Relaxed structures: P63/mmc Mg(10-10) on Fm-3m LaMg3(110)

7 cells of Mg(10-10) on 3 of LaMg3(110), with [0001] along [1-10]; the film is strained by +1.9% and +0.9% in the plane and −0.9% along its normal. The learned potential PET-MAD placed the film on the substrate, for up to three pairs of terminations. DFT then relaxed up to 6 Å on each side of the interface, with the rest of the substrate held and the rest of the film rigid, and the same atoms of each slab alone.

The interface (La15Mg115), relaxed in r2SCAN+rVV10:
130
Lattice="5.2818 0 0 0 22.4087 0 0 0 38.4" pbc="T T F"
Mg 2.632 1.953 6.964
Mg 2.633 5.513 6.961
Mg 2.632 9.422 6.964
Mg 2.633 12.982 6.961
Mg 2.632 16.892 6.964
Mg 2.633 20.452 6.961
La 5.273 7.466 7.117
La 5.273 14.936 7.117
La 5.273 22.405 7.117
Mg 5.276 3.732 7.299
Mg 5.276 11.202 7.299
Mg 5.276 18.671 7.299
La 2.639 3.737 9.647
La 2.639 11.207 9.647
La 2.639 18.677 9.647
Mg 5.28 1.846 9.734
Mg 5.281 5.622 9.735
Mg 2.639 7.466 9.661
Mg 5.28 9.316 9.734
Mg 5.281 13.092 9.735
Mg 2.639 14.936 9.661
Mg 5.28 16.785 9.734
Mg 5.281 20.562 9.735
Mg 2.639 22.405 9.661
La 0 0 12.309
Mg 2.641 1.867 12.309
Mg 0 3.735 12.309
Mg 2.641 5.602 12.309
La 0 7.47 12.309
Mg 2.641 9.337 12.309
Mg 0 11.204 12.309
Mg 2.641 13.072 12.309
La 0 14.939 12.309
Mg 2.641 16.806 12.309
Mg 0 18.674 12.309
Mg 2.641 20.541 12.309
Mg 0.039 1.84 14.949
La 2.681 3.734 14.915
Mg 0.038 5.626 14.946
Mg 0.002 9.333 14.918
Mg 5.262 13.055 14.851
Mg 5.264 16.82 14.852
Mg 0.004 20.542 14.918
Mg 2.671 7.48 14.985
La 2.622 11.217 14.969
Mg 2.618 14.937 14.963
La 2.625 18.657 14.969
Mg 2.673 22.395 14.983
Mg 5.264 11.259 17.441
La 5.205 14.935 17.41
Mg 5.272 18.614 17.441
Mg 0.138 3.731 17.502
Mg 2.741 2.015 17.634
Mg 2.738 5.444 17.64
La 0.128 7.511 17.578
La 0.134 22.359 17.579
Mg 2.62 9.52 17.746
Mg 2.628 20.358 17.741
Mg 2.566 12.907 17.808
Mg 2.571 16.965 17.809
Mg 3.521 0.477 20.117
Mg 3.56 3.716 20.055
Mg 3.541 6.951 20.128
Mg 4.171 10.101 20.1
Mg 4.154 19.736 20.099
Mg 4.457 13.26 20.154
Mg 4.451 16.582 20.16
Mg 1.838 14.923 20.343
Mg 0.914 2.084 20.436
Mg 0.922 5.348 20.435
Mg 1.623 11.647 20.57
Mg 1.612 18.194 20.574
Mg 1.213 8.521 20.75
Mg 1.196 21.317 20.75
Mg 3.902 2.118 22.672
Mg 3.906 5.306 22.673
Mg 3.914 8.517 22.71
Mg 3.972 11.695 22.681
Mg 3.945 14.918 22.688
Mg 3.965 18.144 22.683
Mg 3.906 21.321 22.707
Mg 1.274 3.713 23.302
Mg 1.299 13.327 23.323
Mg 1.296 16.51 23.323
Mg 1.289 0.541 23.405
Mg 1.293 6.886 23.404
Mg 1.291 10.12 23.437
Mg 1.285 19.717 23.437
Mg 3.931 0.513 25.323
Mg 3.931 3.714 25.323
Mg 3.931 6.916 25.323
Mg 3.931 10.117 25.323
Mg 3.931 13.318 25.323
Mg 3.931 16.52 25.323
Mg 3.931 19.721 25.323
Mg 1.29 2.112 26.197
Mg 1.29 5.314 26.197
Mg 1.29 8.515 26.197
Mg 1.29 11.716 26.197
Mg 1.29 14.918 26.197
Mg 1.29 18.119 26.197
Mg 1.29 21.32 26.197
Mg 3.935 2.114 28.069
Mg 3.935 5.315 28.069
Mg 3.935 8.516 28.069
Mg 3.935 11.718 28.069
Mg 3.935 14.919 28.069
Mg 3.935 18.12 28.069
Mg 3.935 21.321 28.069
Mg 1.294 0.512 28.864
Mg 1.294 3.713 28.864
Mg 1.294 6.915 28.864
Mg 1.294 10.116 28.864
Mg 1.294 13.317 28.864
Mg 1.294 16.518 28.864
Mg 1.294 19.72 28.864
Mg 3.937 0.51 30.822
Mg 3.937 3.711 30.822
Mg 3.937 6.913 30.822
Mg 3.937 10.114 30.822
Mg 3.937 13.315 30.822
Mg 3.937 16.516 30.822
Mg 3.937 19.718 30.822
Mg 1.297 2.112 31.518
Mg 1.297 5.313 31.518
Mg 1.297 8.514 31.518
Mg 1.297 11.715 31.518
Mg 1.297 14.916 31.518
Mg 1.297 18.118 31.518
Mg 1.297 21.319 31.518

The strained slab of P63/mmc Mg(10-10) alone (Mg70), relaxed in r2SCAN+rVV10:
70
Lattice="5.2818 0 0 0 22.4087 0 0 0 25.6" pbc="T T F"
Mg 3.96 0.508 7.043
Mg 3.959 3.71 7.048
Mg 3.959 6.912 7.048
Mg 3.959 10.113 7.046
Mg 3.958 13.314 7.043
Mg 3.959 16.517 7.044
Mg 3.957 19.716 7.048
Mg 1.315 2.107 7.735
Mg 1.317 5.309 7.735
Mg 1.317 8.511 7.736
Mg 1.317 11.712 7.738
Mg 1.319 14.914 7.736
Mg 1.316 18.114 7.737
Mg 1.315 21.316 7.738
Mg 3.948 2.11 9.698
Mg 3.949 5.312 9.7
Mg 3.953 8.517 9.7
Mg 3.948 11.716 9.698
Mg 3.952 14.915 9.696
Mg 3.949 18.117 9.7
Mg 3.949 21.319 9.701
Mg 1.303 0.51 10.488
Mg 1.305 3.711 10.487
Mg 1.307 6.912 10.487
Mg 1.303 10.111 10.487
Mg 1.306 13.314 10.489
Mg 1.308 16.516 10.489
Mg 1.305 19.717 10.488
Mg 3.941 0.51 12.361
Mg 3.941 3.711 12.361
Mg 3.941 6.912 12.361
Mg 3.941 10.114 12.361
Mg 3.941 13.315 12.361
Mg 3.941 16.516 12.361
Mg 3.941 19.717 12.361
Mg 1.3 2.109 13.236
Mg 1.3 5.31 13.236
Mg 1.3 8.511 13.236
Mg 1.3 11.713 13.236
Mg 1.3 14.914 13.236
Mg 1.3 18.115 13.236
Mg 1.3 21.317 13.236
Mg 3.944 2.111 15.108
Mg 3.944 5.312 15.108
Mg 3.944 8.513 15.108
Mg 3.944 11.714 15.108
Mg 3.944 14.915 15.108
Mg 3.944 18.117 15.108
Mg 3.944 21.318 15.108
Mg 1.303 0.509 15.903
Mg 1.303 3.71 15.903
Mg 1.303 6.911 15.903
Mg 1.303 10.112 15.903
Mg 1.303 13.314 15.903
Mg 1.303 16.515 15.903
Mg 1.303 19.716 15.903
Mg 3.946 0.507 17.861
Mg 3.946 3.708 17.861
Mg 3.946 6.909 17.861
Mg 3.946 10.11 17.861
Mg 3.946 13.312 17.861
Mg 3.946 16.513 17.861
Mg 3.946 19.714 17.861
Mg 1.306 2.108 18.557
Mg 1.306 5.309 18.557
Mg 1.306 8.511 18.557
Mg 1.306 11.712 18.557
Mg 1.306 14.913 18.557
Mg 1.306 18.114 18.557
Mg 1.306 21.316 18.557
